Relaxed structures: Fm-3m Al(110) on Pm-3m ScPt(110)

4 cells of Al(110) on 3 of ScPt(110), with [1-10] along [1-11]; the film is strained by +1.1% and +1.1% in the plane and −0.6% along its normal. The learned potential PET-MAD placed the film on the substrate, for up to three pairs of terminations. DFT then relaxed up to 6 Å on each side of the interface, with the rest of the substrate held and the rest of the film rigid, and the same atoms of each slab alone.

The interface (Al36Pt15Sc15), relaxed in r2SCAN+rVV10:
66
Lattice="3.2821 4.6415 0 -6.5641 4.6415 0 0 0 35.84" pbc="T T F"
Sc -3.279 4.632 6.72
Sc 0.003 4.632 6.72
Sc -3.279 9.274 6.72
Pt -1.641 2.309 6.977
Pt -4.923 6.95 6.977
Pt -1.641 6.95 6.977
Pt -4.927 4.631 9.021
Pt -1.644 4.631 9.021
Pt 1.637 4.631 9.021
Sc 0 2.311 9.066
Sc -3.282 6.952 9.066
Sc 0 6.953 9.066
Sc 0 0 11.355
Pt -1.641 2.321 11.355
Pt 1.641 2.321 11.355
Sc -3.282 4.641 11.355
Sc 0 4.641 11.355
Pt -1.641 6.962 11.355
Sc -3.265 2.365 13.582
Pt -1.509 4.711 13.618
Sc -3.33 6.91 13.596
Pt -5.074 4.628 13.692
Pt 1.605 4.665 13.666
Sc -0.057 2.374 13.811
Sc -3.108 4.372 15.798
Pt -4.773 6.783 15.873
Pt -1.835 7.031 15.861
Sc 3.247 4.613 16.062
Sc 0.108 5.285 16.136
Pt -1.022 2.671 16.445
Al -3.238 6.206 17.901
Al 0.883 3.242 17.98
Al -4.553 3.53 18.154
Al -1.27 1.158 18.38
Al -1.894 3.851 18.595
Al -0.374 5.904 19.488
Al -5.348 5.784 19.63
Al -3.614 8.181 19.651
Al 0.306 3.486 20.819
Al -2.816 5.725 20.799
Al -4.438 3.482 20.933
Al -1.267 1.195 21.014
Al -2.049 3.479 22.329
Al -5.327 5.813 22.348
Al -0.434 5.798 22.321
Al -3.687 8.096 22.34
Al -1.245 1.145 23.792
Al -4.527 3.465 23.792
Al 0.396 3.465 23.792
Al -2.886 5.786 23.792
Al -2.066 3.465 25.218
Al -5.348 5.785 25.218
Al -0.425 5.785 25.218
Al -3.707 8.106 25.218
Al -1.244 1.144 26.575
Al -4.526 3.465 26.575
Al 0.397 3.465 26.575
Al -2.885 5.785 26.575
Al -2.07 3.457 28.041
Al -5.353 5.778 28.041
Al -0.429 5.778 28.041
Al -3.712 8.098 28.041
Al -1.25 1.136 29.331
Al -4.532 3.457 29.331
Al 0.391 3.457 29.331
Al -2.891 5.778 29.331

The strained slab of Fm-3m Al(110) alone (Al36), relaxed in r2SCAN+rVV10:
36
Lattice="3.2821 4.6415 0 -6.5641 4.6415 0 0 0 25.6" pbc="T T F"
Al -1.246 1.124 7.147
Al -4.528 3.444 7.147
Al 0.395 3.444 7.147
Al -2.887 5.765 7.147
Al -2.066 3.445 8.43
Al -5.348 5.765 8.43
Al -0.425 5.765 8.43
Al -3.707 8.086 8.43
Al -1.245 1.124 9.917
Al -4.527 3.445 9.917
Al 0.396 3.445 9.917
Al -2.886 5.766 9.917
Al -2.066 3.445 11.309
Al -5.348 5.766 11.309
Al -0.425 5.766 11.309
Al -3.707 8.087 11.309
Al -1.245 1.125 12.795
Al -4.527 3.446 12.795
Al 0.396 3.446 12.795
Al -2.886 5.767 12.795
Al -2.066 3.446 14.222
Al -5.348 5.766 14.222
Al -0.425 5.766 14.222
Al -3.707 8.087 14.222
Al -1.244 1.125 15.578
Al -4.526 3.446 15.578
Al 0.397 3.446 15.578
Al -2.885 5.766 15.578
Al -2.07 3.438 17.045
Al -5.352 5.759 17.045
Al -0.429 5.759 17.045
Al -3.711 8.079 17.045
Al -1.25 1.117 18.334
Al -4.532 3.438 18.334
Al 0.392 3.438 18.334
Al -2.891 5.759 18.334
